Relaxed structures: R-3c Al2O3(0001) on Fm-3m CaO(100)

3 cells of Al2O3(0001) on 5 of CaO(100), with [1-210] along [001]; the film is strained by +0.9% and −2.9% in the plane and +0.6% along its normal. The learned potential PET-MAD placed the film on the substrate, for up to three pairs of terminations. DFT then relaxed up to 6 Å on each side of the interface, with the rest of the substrate held and the rest of the film rigid, and the same atoms of each slab alone.

The interface (48 Al, 40 Ca and 112 O atoms), relaxed in r2SCAN+rVV10:
200
Lattice="3.3892 3.3892 0 -10.1675 6.7783 0 0 0 48" pbc="T T F"
Ca -1.694 1.692 6.65
O -3.39 3.386 6.681
O -0.001 3.386 6.681
Ca -5.083 5.081 6.65
Ca -1.694 5.081 6.65
O -6.779 6.775 6.681
O -3.39 6.775 6.681
Ca -8.472 8.47 6.65
Ca -5.083 8.47 6.65
O -6.779 10.165 6.681
O -1.695 1.694 9.026
O 1.694 1.694 9.026
Ca -3.389 3.388 9.016
Ca 0.001 3.388 9.016
Ca 3.39 3.388 9.016
O -5.085 5.084 9.026
O -1.695 5.084 9.026
Ca -6.778 6.777 9.016
Ca -3.389 6.777 9.016
O -5.085 8.473 9.026
O 0 0 11.408
Ca -1.695 1.695 11.408
Ca 1.695 1.695 11.408
O -3.389 3.389 11.408
O 0 3.389 11.408
Ca -5.084 5.084 11.408
Ca -1.695 5.084 11.408
O -6.778 6.778 11.408
O -3.389 6.778 11.408
Ca -5.084 8.473 11.408
Ca 0 0 13.804
O -1.695 1.695 13.804
O 1.695 1.695 13.804
Ca -3.389 3.389 13.804
Ca 0 3.389 13.804
O -5.084 5.084 13.804
O -1.695 5.084 13.804
Ca -6.778 6.778 13.804
Ca -3.389 6.778 13.804
O -5.084 8.473 13.804
O 0 0 16.201
Ca -1.695 1.695 16.201
Ca 1.695 1.695 16.201
O -3.389 3.389 16.201
O 0 3.389 16.201
Ca -5.084 5.084 16.201
Ca -1.695 5.084 16.201
O -6.778 6.778 16.201
O -3.389 6.778 16.201
Ca -5.084 8.473 16.201
Ca 0 0 18.597
O -1.695 1.695 18.597
O 1.695 1.695 18.597
Ca -3.389 3.389 18.597
Ca 0 3.389 18.597
O -5.084 5.084 18.597
O -1.695 5.084 18.597
Ca -6.778 6.778 18.597
Ca -3.389 6.778 18.597
O -5.084 8.473 18.597
O -3.368 3.363 20.944
Ca -5.096 5.099 20.908
Ca -1.725 5.111 20.946
O -3.389 6.784 20.928
Ca -1.708 1.709 21.037
O -6.799 6.801 20.965
Ca -5.061 8.452 20.984
O -0.039 0.039 21.134
O 0.037 3.352 21.125
Ca -8.447 8.449 21.06
O -5.058 5.092 23.122
O -1.724 5.112 23.157
O -5.052 8.459 23.211
Ca -3.562 3.546 23.304
Ca -6.589 6.59 23.427
Ca -0.175 3.562 23.502
Ca -3.385 6.764 23.456
Ca -6.629 10.022 23.529
O -1.863 1.888 23.628
O -8.295 8.319 23.633
Al -2.126 2.122 25.373
Al -8.086 8.085 25.381
O -3.765 2.602 25.845
O -1.123 3.441 25.904
O -2.969 5.277 25.937
O -7.546 6.472 25.878
O -4.969 7.163 25.925
O -6.819 9.142 25.908
O 0.493 1.44 26.002
O 1.464 3.945 26.017
O -5.661 4.617 25.963
Al -3.391 6.836 26.602
Al -4.096 4.133 26.707
Al -5.316 8.735 26.721
Al 0.292 2.956 26.916
Al -1.49 4.881 26.965
Al -6.076 6.126 26.977
Al -0.479 0.343 27.15
O -7.257 4.85 27.996
O -1.94 6.486 28.007
O -0.75 1.928 28.139
O 1.701 2.635 28.146
O -2.84 3.771 28.091
O -0.091 4.402 28.124
O -4.497 5.635 28.053
O -9.07 6.636 28.111
O -6.368 7.605 28.101
Al -2.336 2.229 28.955
Al -7.969 7.872 28.959
Al -3.449 6.772 29.097
Al -4.186 4.151 29.38
Al -5.393 8.668 29.401
Al 0.293 3.015 29.462
O 0.792 1.478 30.3
O -3.727 2.607 30.3
O -1.304 3.288 30.29
O 1.405 4.252 30.283
O -5.822 4.418 30.29
O -3.114 5.381 30.283
O -7.633 6.511 30.283
O -4.857 7.126 30.3
O -6.952 8.937 30.29
Al -0.442 0.364 31.142
Al -1.572 4.883 31.142
Al -6.091 6.013 31.142
Al -2.35 2.258 31.612
Al -3.48 6.777 31.612
Al -7.999 7.906 31.612
O -0.809 1.76 32.472
O 1.9 2.724 32.464
O -2.619 3.853 32.464
O -0.196 4.534 32.453
O -7.138 4.983 32.464
O -4.715 5.664 32.453
O -1.938 6.279 32.472
O -9.233 6.793 32.453
O -6.457 7.409 32.472
Al 0.304 2.993 33.314
Al -4.215 4.123 33.314
Al -5.345 8.642 33.314
Al -0.46 0.383 33.783
Al -1.59 4.901 33.783
Al -6.109 6.031 33.783
O 0.652 1.616 34.626
O -3.867 2.745 34.626
O -1.091 3.361 34.644
O 1.332 4.042 34.634
O -5.61 4.49 34.644
O -3.187 5.171 34.634
O -7.705 6.301 34.634
O -4.997 7.264 34.626
O -6.74 9.009 34.644
Al -2.325 2.247 35.485
Al -3.455 6.766 35.485
Al -7.974 7.896 35.485
Al 0.286 3.011 35.956
Al -4.233 4.141 35.956
Al -5.363 8.66 35.956
O -0.949 1.898 36.797
O 1.828 2.513 36.815
O -2.691 3.643 36.815
O 0.017 4.606 36.807
O -4.502 5.736 36.807
O -2.079 6.417 36.797
O -9.02 6.866 36.807
O -6.597 7.547 36.797
O -3.821 8.162 36.815
Al -0.452 0.357 37.662
Al -1.582 4.876 37.662
Al -6.1 6.006 37.662
Al -2.349 2.269 38.112
Al -3.479 6.788 38.112
Al -7.998 7.918 38.112
O 0.592 1.428 39
O -1.229 3.484 38.98
O 1.521 4.124 38.998
O -5.748 4.614 38.98
O -2.998 5.254 38.998
O -0.538 5.947 39
O -7.516 6.383 38.998
O -5.057 7.077 39
O -6.878 9.133 38.98
Al 0.289 2.999 39.999
Al -4.23 4.128 39.999
Al -5.359 8.647 39.999
Al -0.477 0.37 40.255
Al -1.607 4.889 40.255
Al -6.126 6.019 40.255
O 1.736 2.718 41.144
O -2.783 3.847 41.144
O -7.302 4.977 41.144
O -0.736 1.895 41.162
O -0.135 4.411 41.157
O -4.654 5.541 41.157
O -1.865 6.414 41.162
O -9.173 6.67 41.157
O -6.384 7.544 41.162
Al -2.371 2.233 41.368
Al -3.501 6.752 41.368
Al -8.02 7.882 41.368

The strained slab of R-3c Al2O3(0001) alone (48 Al and 72 O atoms), relaxed in r2SCAN+rVV10:
120
Lattice="3.3892 3.3892 0 -10.1675 6.7783 0 0 0 28.8" pbc="T T F"
Al -2.307 2.279 6.61
Al -3.436 6.798 6.61
Al -7.955 7.927 6.61
O 0.575 1.486 6.785
O -1.152 3.49 6.788
O 1.492 4.051 6.802
O -5.671 4.619 6.788
O -3.026 5.181 6.802
O -0.554 6.005 6.785
O -7.545 6.311 6.802
O -5.073 7.134 6.785
O -6.8 9.138 6.788
Al 0.317 3.01 7.689
Al -4.201 4.14 7.689
Al -5.331 8.659 7.689
Al -0.448 0.382 7.946
Al -1.578 4.901 7.946
Al -6.097 6.03 7.946
O -0.751 1.952 8.946
O 1.708 2.645 8.948
O -2.811 3.775 8.949
O -7.329 4.905 8.949
O -1.881 6.472 8.946
O -6.4 7.601 8.946
O -0.059 4.414 8.967
O -4.578 5.544 8.967
O -9.097 6.673 8.967
Al -2.329 2.241 9.838
Al -3.458 6.76 9.838
Al -7.978 7.889 9.838
Al 0.292 3.023 10.284
Al -4.226 4.153 10.284
Al -5.356 8.672 10.284
O -1.306 3.292 11.141
O 1.403 4.256 11.134
O -5.825 4.422 11.141
O -3.116 5.385 11.134
O -7.635 6.515 11.134
O -6.955 8.941 11.141
O 0.789 1.482 11.151
O -3.73 2.611 11.151
O -4.859 7.13 11.151
Al -0.444 0.368 11.993
Al -1.574 4.887 11.993
Al -6.093 6.017 11.993
Al -2.353 2.262 12.463
Al -3.482 6.781 12.463
Al -8.001 7.91 12.463
O -0.811 1.764 13.323
O 1.898 2.728 13.315
O -2.621 3.857 13.315
O -0.198 4.538 13.305
O -7.14 4.987 13.315
O -4.717 5.668 13.305
O -1.941 6.283 13.323
O -9.236 6.798 13.305
O -6.459 7.413 13.323
Al 0.302 2.997 14.165
Al -4.217 4.127 14.165
Al -5.347 8.646 14.165
Al -0.462 0.387 14.635
Al -1.592 4.905 14.635
Al -6.111 6.035 14.635
O 0.65 1.62 15.478
O -3.869 2.749 15.478
O -1.094 3.365 15.495
O 1.33 4.045 15.485
O -5.613 4.494 15.495
O -3.189 5.175 15.485
O -7.708 6.305 15.485
O -4.999 7.268 15.478
O -6.742 9.013 15.495
Al -2.327 2.251 16.336
Al -3.457 6.77 16.336
Al -7.976 7.9 16.336
Al 0.284 3.015 16.807
Al -4.235 4.145 16.807
Al -5.365 8.664 16.807
O -0.951 1.902 17.648
O -2.081 6.421 17.648
O -6.6 7.551 17.648
O 1.825 2.517 17.666
O -2.694 3.647 17.666
O 0.015 4.61 17.658
O -4.504 5.74 17.658
O -9.023 6.87 17.658
O -3.823 8.166 17.666
Al -0.454 0.361 18.513
Al -1.584 4.88 18.513
Al -6.103 6.01 18.513
Al -2.351 2.273 18.963
Al -3.481 6.792 18.963
Al -8 7.922 18.963
O -1.231 3.488 19.831
O 1.519 4.128 19.849
O -5.75 4.618 19.831
O -3 5.258 19.849
O -7.519 6.388 19.849
O -6.88 9.136 19.831
O 0.589 1.432 19.851
O -0.541 5.951 19.851
O -5.059 7.081 19.851
Al 0.287 3.003 20.85
Al -4.232 4.133 20.85
Al -5.362 8.651 20.85
Al -0.479 0.374 21.106
Al -1.609 4.893 21.106
Al -6.128 6.023 21.106
O -0.738 1.899 22.013
O 1.734 2.721 21.995
O -2.785 3.851 21.995
O -0.138 4.415 22.009
O -7.304 4.981 21.995
O -4.656 5.545 22.009
O -1.868 6.418 22.013
O -9.175 6.674 22.009
O -6.386 7.548 22.013
Al -2.374 2.237 22.219
Al -3.503 6.756 22.219
Al -8.022 7.886 22.219
